Relaxed structures from a DFT study of these cases:
- a 2-atom Bi cluster on Si(100)-(2×1), with one H on each dimer atom
- a single Bi adatom on Si(100)-(2×1), with one H on each dimer atom
- a 3-atom Bi cluster on Si(100)-(2×1), with one H on each dimer atom
- a 4-atom Bi cluster on Si(100)-(2×1), with one H on each dimer atom
- a 5-atom Bi cluster on Si(100)-(2×1), with one H on each dimer atom
- a 6-atom Bi cluster on Si(100)-(2×1), with one H on each dimer atom

They can include metastable forms and reference structures, such as a clean host or a free molecule. Learned potentials proposed many of the starting structures, and made any amorphous part.

A slab (Bi6H24Si56), relaxed in r2SCAN+rVV10 with the first 32 atoms held:
86
Lattice="10.8715 0 0 0 10.8715 0 0 0 28.8" pbc="T T F"
H 0.804 0.807 2.006
H 6.238 0.805 2
H 1.911 1.913 2.006
H 7.349 1.916 2
H 3.522 3.525 2.006
H 8.956 3.523 2
H 4.629 4.631 2.006
H 10.066 4.633 2
H 0.802 6.241 2
H 6.24 6.243 2.006
H 7.347 7.349 2.006
H 1.913 7.351 2
H 3.52 8.959 2
H 8.958 8.961 2.006
H 4.631 10.069 2
H 10.064 10.067 2.006
Si -0.001 0.001 2.928
Si 5.434 0.001 2.928
Si 2.716 2.719 2.928
Si 8.152 2.719 2.928
Si -0.001 5.437 2.928
Si 5.434 5.437 2.928
Si 2.716 8.155 2.928
Si 8.152 8.155 2.928
Si 4.076 1.36 4.287
Si 9.511 1.36 4.287
Si 1.358 4.078 4.287
Si 6.793 4.078 4.287
Si 4.076 6.796 4.287
Si 9.511 6.796 4.287
Si 1.358 9.514 4.287
Si 6.793 9.514 4.287
Si 8.127 0.025 5.643
Si 5.457 2.695 5.645
Si 10.848 2.742 5.643
Si 8.175 5.415 5.644
Si 2.694 5.459 5.644
Si 0.021 8.132 5.644
Si 5.411 8.18 5.643
Si 2.742 10.848 5.643
Si 1.359 1.359 6.915
Si 4.075 4.077 6.92
Si 6.794 6.8 6.917
Si 9.508 9.514 6.916
Si 6.792 1.359 7.087
Si 9.512 4.078 7.082
Si 1.359 6.795 7.084
Si 4.077 9.514 7.087
Si 10.867 0.002 8.227
Si 2.717 2.713 8.234
Si 5.434 5.442 8.23
Si 8.15 8.158 8.238
Si 5.436 -0.001 8.493
Si 8.153 2.719 8.482
Si -0.001 5.436 8.484
Si 2.719 8.153 8.485
Si 9.587 1.284 9.723
Si 4.002 1.436 9.733
Si 1.434 3.998 9.72
Si 6.721 4.16 9.714
Si 4.153 6.719 9.73
Si 9.438 6.874 9.725
Si 6.868 9.436 9.739
Si 1.278 9.589 9.715
Si 2.202 0.505 10.936
Si 0.504 2.212 10.944
Si 4.937 3.232 10.938
Si 3.218 4.927 10.941
Si 7.652 5.94 10.945
Si 10.368 8.661 10.946
Si 8.665 10.367 10.947
Si 5.942 7.641 10.957
H 2.562 0.096 12.329
H 0.124 2.588 12.341
H 5.354 2.852 12.319
H 2.817 5.312 12.327
H 8.049 5.552 12.332
H 10.752 8.286 12.34
H 8.302 10.756 12.344
H 5.561 8.018 12.354
Bi 3.134 2.469 14.516
Bi 5.848 10.484 14.531
Bi 5.751 5.394 14.745
Bi 3.129 10.332 15.364
Bi 3.039 5.377 15.622
Bi 5.699 2.462 15.761

A slab (Bi6H24Si56), relaxed in r2SCAN+rVV10 with the first 32 atoms held:
86
Lattice="10.8715 0 0 0 10.8715 0 0 0 28.8" pbc="T T F"
H 0.804 0.807 2.006
H 6.238 0.805 2
H 1.911 1.913 2.006
H 7.349 1.916 2
H 3.522 3.525 2.006
H 8.956 3.523 2
H 4.629 4.631 2.006
H 10.066 4.633 2
H 0.802 6.241 2
H 6.24 6.243 2.006
H 7.347 7.349 2.006
H 1.913 7.351 2
H 3.52 8.959 2
H 8.958 8.961 2.006
H 4.631 10.069 2
H 10.064 10.067 2.006
Si -0.001 0.001 2.928
Si 5.434 0.001 2.928
Si 2.716 2.719 2.928
Si 8.152 2.719 2.928
Si -0.001 5.437 2.928
Si 5.434 5.437 2.928
Si 2.716 8.155 2.928
Si 8.152 8.155 2.928
Si 4.076 1.36 4.287
Si 9.511 1.36 4.287
Si 1.358 4.078 4.287
Si 6.793 4.078 4.287
Si 4.076 6.796 4.287
Si 9.511 6.796 4.287
Si 1.358 9.514 4.287
Si 6.793 9.514 4.287
Si 8.132 0.022 5.645
Si 5.455 2.698 5.644
Si 10.85 2.743 5.641
Si 8.178 5.415 5.641
Si 2.691 5.463 5.646
Si 0.021 8.133 5.647
Si 5.41 8.175 5.641
Si 2.739 10.847 5.642
Si 1.357 1.358 6.913
Si 4.073 4.081 6.921
Si 6.795 6.796 6.913
Si 9.512 9.513 6.928
Si 6.794 1.36 7.08
Si 9.525 4.089 7.079
Si 1.355 6.799 7.092
Si 4.064 9.499 7.08
Si 0.006 0.002 8.24
Si 2.71 2.717 8.23
Si 5.436 5.443 8.23
Si 8.151 8.148 8.24
Si 8.167 2.728 8.461
Si 0.004 5.445 8.504
Si 2.708 8.15 8.504
Si 5.425 10.858 8.461
Si 9.589 1.302 9.712
Si 4 1.416 9.698
Si 1.441 4.003 9.74
Si 6.738 4.153 9.697
Si 4.15 6.712 9.74
Si 6.851 9.436 9.713
Si 9.43 6.873 9.754
Si 1.28 9.595 9.753
Si 0.503 2.218 10.949
Si 4.978 3.175 10.895
Si 3.291 4.862 10.915
Si 5.936 7.65 10.949
Si 10.315 8.711 10.934
Si 8.619 10.406 10.918
Si 2.214 0.525 10.95
Si 7.628 5.94 10.95
H 5.343 2.811 12.298
H 8.252 10.773 12.319
H 2.603 0.183 12.352
H 0.122 2.582 12.351
H 3.033 5.12 12.354
H 7.97 5.55 12.351
H 5.571 8.031 12.351
H 10.585 8.442 12.39
Bi 0.214 5.803 13.227
Bi 2.353 7.935 13.226
Bi 1.929 4.099 15.103
Bi 4.05 6.211 15.102
Bi 0.102 8.056 15.223
Bi 1.806 6.346 17.1

A slab (Bi6H24Si56), relaxed in r2SCAN+rVV10 with the first 32 atoms held:
86
Lattice="10.8715 0 0 0 10.8715 0 0 0 28.8" pbc="T T F"
H 0.804 0.807 2.006
H 6.238 0.805 2
H 1.911 1.913 2.006
H 7.349 1.916 2
H 3.522 3.525 2.006
H 8.956 3.523 2
H 4.629 4.631 2.006
H 10.066 4.633 2
H 0.802 6.241 2
H 6.24 6.243 2.006
H 7.347 7.349 2.006
H 1.913 7.351 2
H 3.52 8.959 2
H 8.958 8.961 2.006
H 4.631 10.069 2
H 10.064 10.067 2.006
Si -0.001 0.001 2.928
Si 5.434 0.001 2.928
Si 2.716 2.719 2.928
Si 8.152 2.719 2.928
Si -0.001 5.437 2.928
Si 5.434 5.437 2.928
Si 2.716 8.155 2.928
Si 8.152 8.155 2.928
Si 4.076 1.36 4.287
Si 9.511 1.36 4.287
Si 1.358 4.078 4.287
Si 6.793 4.078 4.287
Si 4.076 6.796 4.287
Si 9.511 6.796 4.287
Si 1.358 9.514 4.287
Si 6.793 9.514 4.287
Si 8.127 0.027 5.647
Si 5.457 2.698 5.647
Si 10.846 2.739 5.642
Si 8.174 5.41 5.641
Si 2.696 5.458 5.645
Si 0.02 8.135 5.644
Si 5.414 8.179 5.641
Si 2.741 10.851 5.642
Si 1.358 1.36 6.917
Si 4.078 4.078 6.928
Si 6.793 6.792 6.912
Si 9.51 9.518 6.921
Si 6.793 1.365 7.092
Si 9.499 4.062 7.08
Si 1.358 6.795 7.079
Si 4.088 9.525 7.078
Si 10.87 0.008 8.238
Si 2.718 2.713 8.239
Si 5.441 5.439 8.242
Si 8.148 8.15 8.225
Si 5.44 0.011 8.498
Si 8.145 2.715 8.51
Si 10.86 5.422 8.46
Si 2.73 8.164 8.462
Si 1.417 4.001 9.709
Si 4.152 6.739 9.714
Si 9.436 6.852 9.696
Si 6.877 9.438 9.725
Si 1.302 9.588 9.701
Si 9.584 1.276 9.754
Si 3.999 1.438 9.751
Si 6.716 4.162 9.758
Si 0.511 2.213 10.95
Si 4.877 3.276 10.936
Si 3.182 4.971 10.919
Si 5.938 7.662 10.946
Si 10.411 8.611 10.898
Si 8.716 10.29 10.917
Si 2.201 0.501 10.951
Si 7.647 5.969 10.95
H 2.812 5.338 12.319
H 5.563 8.04 12.345
H 10.773 8.244 12.3
H 2.552 0.113 12.35
H 0.162 2.604 12.353
H 5.139 2.996 12.391
H 8.036 5.633 12.353
H 8.428 10.527 12.354
Bi 7.861 2.514 13.079
Bi 5.672 0.46 13.407
Bi 9.669 0.887 14.931
Bi 5.781 2.867 15.224
Bi 7.487 9.74 15.29
Bi 7.606 1.275 17.091

A slab (Bi6H24Si56), relaxed in r2SCAN+rVV10 with the first 32 atoms held:
86
Lattice="10.8715 0 0 0 10.8715 0 0 0 28.8" pbc="T T F"
H 0.804 0.807 2.006
H 6.238 0.805 2
H 1.911 1.913 2.006
H 7.349 1.916 2
H 3.522 3.525 2.006
H 8.956 3.523 2
H 4.629 4.631 2.006
H 10.066 4.633 2
H 0.802 6.241 2
H 6.24 6.243 2.006
H 7.347 7.349 2.006
H 1.913 7.351 2
H 3.52 8.959 2
H 8.958 8.961 2.006
H 4.631 10.069 2
H 10.064 10.067 2.006
Si -0.001 0.001 2.928
Si 5.434 0.001 2.928
Si 2.716 2.719 2.928
Si 8.152 2.719 2.928
Si -0.001 5.437 2.928
Si 5.434 5.437 2.928
Si 2.716 8.155 2.928
Si 8.152 8.155 2.928
Si 4.076 1.36 4.287
Si 9.511 1.36 4.287
Si 1.358 4.078 4.287
Si 6.793 4.078 4.287
Si 4.076 6.796 4.287
Si 9.511 6.796 4.287
Si 1.358 9.514 4.287
Si 6.793 9.514 4.287
Si 8.132 0.023 5.642
Si 5.456 2.697 5.644
Si 10.848 2.739 5.643
Si 8.175 5.414 5.646
Si 2.694 5.465 5.642
Si 0.024 8.133 5.645
Si 5.409 8.176 5.643
Si 2.738 10.849 5.646
Si 1.355 1.358 6.921
Si 4.076 4.085 6.915
Si 6.786 6.792 6.919
Si 9.515 9.516 6.92
Si 6.793 1.357 7.078
Si 9.517 4.078 7.082
Si 1.366 6.804 7.086
Si 4.067 9.504 7.085
Si 2.712 2.732 8.223
Si 5.428 5.437 8.246
Si 8.146 8.156 8.223
Si 0.004 10.866 8.247
Si 8.153 2.716 8.475
Si 0.013 5.44 8.478
Si 2.72 8.151 8.511
Si 5.429 10.864 8.47
Si 9.582 1.288 9.722
Si 4.001 1.44 9.691
Si 1.448 4.018 9.731
Si 6.721 4.142 9.719
Si 9.434 6.868 9.699
Si 6.862 9.435 9.718
Si 4.148 6.704 9.764
Si 1.285 9.588 9.766
Si 2.203 0.557 10.92
Si 0.492 2.239 10.933
Si 4.935 3.202 10.931
Si 7.668 5.924 10.93
Si 5.973 7.626 10.939
Si 10.324 8.663 10.933
Si 8.638 10.377 10.939
Si 3.236 4.903 10.999
H 2.615 0.278 12.329
H 0.129 2.602 12.338
H 5.312 2.793 12.318
H 8.055 5.559 12.326
H 10.615 8.245 12.343
H 8.265 10.74 12.341
H 5.68 7.994 12.364
Bi 2.731 8.297 12.876
Bi 2.7 5.367 13.597
H 4.481 5.443 13.874
Bi 0.782 9.514 14.842
Bi 4.741 9.308 14.877
Bi 2.865 0.745 15.428
Bi 2.735 9.188 17.124

A slab (Bi6H24Si56), relaxed in PBEsol with the first 32 atoms held:
86
Lattice="10.8715 0 0 0 10.8715 0 0 0 28.8" pbc="T T F"
H 0.804 0.807 2.006
H 6.238 0.805 2
H 1.911 1.913 2.006
H 7.349 1.916 2
H 3.522 3.525 2.006
H 8.956 3.523 2
H 4.629 4.631 2.006
H 10.066 4.633 2
H 0.802 6.241 2
H 6.24 6.243 2.006
H 7.347 7.349 2.006
H 1.913 7.351 2
H 3.52 8.959 2
H 8.958 8.961 2.006
H 4.631 10.069 2
H 10.064 10.067 2.006
Si -0.001 0.001 2.928
Si 5.434 0.001 2.928
Si 2.716 2.719 2.928
Si 8.152 2.719 2.928
Si -0.001 5.437 2.928
Si 5.434 5.437 2.928
Si 2.716 8.155 2.928
Si 8.152 8.155 2.928
Si 4.076 1.36 4.287
Si 9.511 1.36 4.287
Si 1.358 4.078 4.287
Si 6.793 4.078 4.287
Si 4.076 6.796 4.287
Si 9.511 6.796 4.287
Si 1.358 9.514 4.287
Si 6.793 9.514 4.287
Si 8.127 0.026 5.638
Si 5.46 2.694 5.643
Si 10.849 2.743 5.639
Si 8.176 5.412 5.64
Si 2.696 5.457 5.64
Si 0.025 8.129 5.641
Si 5.409 8.183 5.639
Si 2.742 10.847 5.641
Si 1.36 1.36 6.911
Si 4.075 4.074 6.915
Si 6.793 6.8 6.905
Si 9.51 9.515 6.905
Si 6.794 1.357 7.081
Si 9.514 4.077 7.075
Si 1.363 6.793 7.077
Si 4.077 9.516 7.082
Si 10.865 0.004 8.22
Si 2.722 2.709 8.234
Si 5.432 5.446 8.22
Si 8.154 8.156 8.22
Si 5.438 -0.001 8.483
Si 8.16 2.715 8.469
Si 0.004 5.433 8.47
Si 2.72 8.152 8.474
Si 9.587 1.282 9.718
Si 4.012 1.435 9.733
Si 1.433 3.996 9.71
Si 6.731 4.164 9.686
Si 4.152 6.722 9.72
Si 9.446 6.875 9.698
Si 6.87 9.429 9.715
Si 1.278 9.587 9.697
Si 2.202 0.502 10.918
Si 0.512 2.205 10.93
Si 4.939 3.256 10.909
Si 3.222 4.924 10.921
Si 7.656 5.946 10.906
Si 5.954 7.633 10.933
Si 10.364 8.664 10.921
Si 8.661 10.356 10.926
H 2.548 0.066 12.331
H 0.141 2.582 12.34
H 5.364 2.924 12.328
H 2.849 5.295 12.343
H 8.036 5.561 12.317
H 10.744 8.285 12.327
H 8.271 10.722 12.341
H 5.601 8.013 12.352
Bi 3.611 2.137 14.26
Bi 6.33 4.947 14.648
Bi 6.113 10.024 14.647
Bi 3.352 9.993 15.034
Bi 3.588 5.118 15.159
Bi 6.018 2.071 15.744

A slab (Bi6H24Si56), relaxed in rev-vdW-DF2 with the first 32 atoms held:
86
Lattice="10.8715 0 0 0 10.8715 0 0 0 28.8" pbc="T T F"
H 0.804 0.807 2.006
H 6.238 0.805 2
H 1.911 1.913 2.006
H 7.349 1.916 2
H 3.522 3.525 2.006
H 8.956 3.523 2
H 4.629 4.631 2.006
H 10.066 4.633 2
H 0.802 6.241 2
H 6.24 6.243 2.006
H 7.347 7.349 2.006
H 1.913 7.351 2
H 3.52 8.959 2
H 8.958 8.961 2.006
H 4.631 10.069 2
H 10.064 10.067 2.006
Si -0.001 0.001 2.928
Si 5.434 0.001 2.928
Si 2.716 2.719 2.928
Si 8.152 2.719 2.928
Si -0.001 5.437 2.928
Si 5.434 5.437 2.928
Si 2.716 8.155 2.928
Si 8.152 8.155 2.928
Si 4.076 1.36 4.287
Si 9.511 1.36 4.287
Si 1.358 4.078 4.287
Si 6.793 4.078 4.287
Si 4.076 6.796 4.287
Si 9.511 6.796 4.287
Si 1.358 9.514 4.287
Si 6.793 9.514 4.287
Si 8.127 0.025 5.653
Si 5.456 2.697 5.655
Si 10.848 2.742 5.653
Si 8.173 5.416 5.653
Si 2.695 5.458 5.654
Si 0.021 8.133 5.654
Si 5.411 8.18 5.654
Si 2.74 10.849 5.653
Si 1.357 1.358 6.936
Si 4.074 4.077 6.941
Si 6.793 6.801 6.938
Si 9.507 9.514 6.937
Si 6.791 1.358 7.103
Si 9.511 4.079 7.097
Si 1.359 6.796 7.1
Si 4.077 9.515 7.104
Si 10.866 0.002 8.259
Si 2.716 2.712 8.264
Si 5.432 5.444 8.26
Si 8.15 8.159 8.267
Si 5.434 0.001 8.518
Si 8.152 2.72 8.505
Si 10.869 5.437 8.505
Si 2.718 8.155 8.51
Si 6.721 4.16 9.749
Si 9.583 1.286 9.76
Si 4.002 1.436 9.773
Si 1.428 4 9.753
Si 4.149 6.722 9.767
Si 9.44 6.874 9.76
Si 6.866 9.437 9.774
Si 1.278 9.589 9.754
Si 2.201 0.506 10.984
Si 0.498 2.217 10.99
Si 4.936 3.236 10.983
Si 3.209 4.932 10.985
Si 7.655 5.938 10.987
Si 5.939 7.643 11.002
Si 10.37 8.659 10.994
Si 8.661 10.369 10.993
H 2.565 0.09 12.385
H 0.115 2.6 12.395
H 5.356 2.86 12.376
H 2.804 5.321 12.378
H 8.056 5.545 12.383
H 5.562 8.027 12.408
H 10.76 8.277 12.396
H 8.285 10.762 12.397
Bi 3.255 2.425 14.599
Bi 5.969 10.348 14.669
Bi 5.939 5.384 14.859
Bi 3.228 10.233 15.359
Bi 3.215 5.393 15.628
Bi 5.848 2.399 15.81

A slab (Bi6H24Si56), relaxed in PBEsol with the first 32 atoms held:
86
Lattice="10.8715 0 0 0 10.8715 0 0 0 28.8" pbc="T T F"
H 0.804 0.807 2.006
H 6.238 0.805 2
H 1.911 1.913 2.006
H 7.349 1.916 2
H 3.522 3.525 2.006
H 8.956 3.523 2
H 4.629 4.631 2.006
H 10.066 4.633 2
H 0.802 6.241 2
H 6.24 6.243 2.006
H 7.347 7.349 2.006
H 1.913 7.351 2
H 3.52 8.959 2
H 8.958 8.961 2.006
H 4.631 10.069 2
H 10.064 10.067 2.006
Si -0.001 0.001 2.928
Si 5.434 0.001 2.928
Si 2.716 2.719 2.928
Si 8.152 2.719 2.928
Si -0.001 5.437 2.928
Si 5.434 5.437 2.928
Si 2.716 8.155 2.928
Si 8.152 8.155 2.928
Si 4.076 1.36 4.287
Si 9.511 1.36 4.287
Si 1.358 4.078 4.287
Si 6.793 4.078 4.287
Si 4.076 6.796 4.287
Si 9.511 6.796 4.287
Si 1.358 9.514 4.287
Si 6.793 9.514 4.287
Si 8.131 0.023 5.642
Si 5.456 2.698 5.642
Si 10.849 2.744 5.636
Si 8.179 5.414 5.638
Si 2.691 5.463 5.643
Si 0.021 8.133 5.644
Si 5.41 8.176 5.636
Si 2.74 10.846 5.638
Si 1.358 1.36 6.906
Si 4.072 4.081 6.916
Si 6.794 6.795 6.906
Si 9.512 9.513 6.922
Si 6.794 1.359 7.074
Si 9.527 4.089 7.072
Si 1.355 6.799 7.083
Si 4.065 9.498 7.072
Si 0.008 0.003 8.231
Si 2.708 2.72 8.225
Si 5.434 5.445 8.225
Si 8.151 8.145 8.231
Si 8.169 2.728 8.449
Si 5.426 10.856 8.45
Si 0.005 5.444 8.491
Si 2.709 8.149 8.491
Si 9.591 1.303 9.699
Si 4.001 1.413 9.681
Si 1.439 4.009 9.731
Si 6.74 4.152 9.681
Si 4.144 6.714 9.731
Si 9.433 6.867 9.738
Si 6.851 9.434 9.7
Si 1.286 9.592 9.738
Si 2.212 0.527 10.928
Si 0.509 2.216 10.93
Si 4.975 3.179 10.868
Si 3.292 4.862 10.901
Si 7.627 5.941 10.928
Si 5.938 7.644 10.93
Si 10.319 8.706 10.906
Si 8.627 10.398 10.893
H 2.595 0.169 12.342
H 0.14 2.588 12.349
H 5.337 2.817 12.284
H 7.985 5.557 12.341
H 5.566 8.013 12.349
H 8.267 10.758 12.31
H 3.055 5.097 12.37
H 10.565 8.461 12.4
Bi 0.205 5.819 12.997
Bi 2.337 7.949 12.996
Bi 1.877 4.169 14.96
Bi 3.986 6.276 14.959
Bi 0.064 8.094 14.963
Bi 1.72 6.436 16.913

A slab (Bi6H24Si56), relaxed in rev-vdW-DF2 with the first 32 atoms held:
86
Lattice="10.8715 0 0 0 10.8715 0 0 0 28.8" pbc="T T F"
H 0.804 0.807 2.006
H 6.238 0.805 2
H 1.911 1.913 2.006
H 7.349 1.916 2
H 3.522 3.525 2.006
H 8.956 3.523 2
H 4.629 4.631 2.006
H 10.066 4.633 2
H 0.802 6.241 2
H 6.24 6.243 2.006
H 7.347 7.349 2.006
H 1.913 7.351 2
H 3.52 8.959 2
H 8.958 8.961 2.006
H 4.631 10.069 2
H 10.064 10.067 2.006
Si -0.001 0.001 2.928
Si 5.434 0.001 2.928
Si 2.716 2.719 2.928
Si 8.152 2.719 2.928
Si -0.001 5.437 2.928
Si 5.434 5.437 2.928
Si 2.716 8.155 2.928
Si 8.152 8.155 2.928
Si 4.076 1.36 4.287
Si 9.511 1.36 4.287
Si 1.358 4.078 4.287
Si 6.793 4.078 4.287
Si 4.076 6.796 4.287
Si 9.511 6.796 4.287
Si 1.358 9.514 4.287
Si 6.793 9.514 4.287
Si 8.133 0.021 5.655
Si 5.454 2.699 5.654
Si 10.851 2.743 5.65
Si 8.177 5.416 5.652
Si 2.692 5.462 5.656
Si 0.02 8.134 5.657
Si 5.411 8.174 5.651
Si 2.738 10.848 5.652
Si 1.357 1.359 6.934
Si 4.072 4.081 6.942
Si 6.795 6.796 6.935
Si 9.512 9.512 6.949
Si 6.794 1.36 7.095
Si 9.527 4.09 7.095
Si 1.355 6.799 7.108
Si 4.063 9.498 7.096
Si 0.006 0.002 8.27
Si 2.709 2.718 8.261
Si 5.435 5.444 8.261
Si 8.152 8.147 8.27
Si 8.168 2.729 8.483
Si 0.005 5.445 8.529
Si 2.708 8.149 8.529
Si 5.424 10.857 8.483
Si 9.586 1.304 9.747
Si 4.003 1.414 9.732
Si 6.74 4.151 9.732
Si 6.849 9.439 9.747
Si 1.44 4.007 9.779
Si 4.147 6.713 9.779
Si 9.433 6.871 9.791
Si 1.282 9.593 9.791
Si 4.983 3.17 10.941
Si 2.216 0.524 10.994
Si 0.5 2.22 10.994
Si 3.29 4.863 10.966
Si 7.629 5.937 10.995
Si 5.934 7.654 10.994
Si 10.315 8.71 10.98
Si 8.614 10.411 10.963
H 2.612 0.174 12.404
H 0.112 2.586 12.404
H 5.356 2.798 12.35
H 3.03 5.123 12.416
H 7.978 5.541 12.404
H 5.567 8.041 12.405
H 10.587 8.439 12.447
H 8.241 10.784 12.372
Bi 0.2 5.798 13.274
Bi 2.357 7.952 13.274
Bi 1.929 4.087 15.173
Bi 4.064 6.218 15.172
Bi 0.079 8.077 15.276
Bi 1.795 6.358 17.175
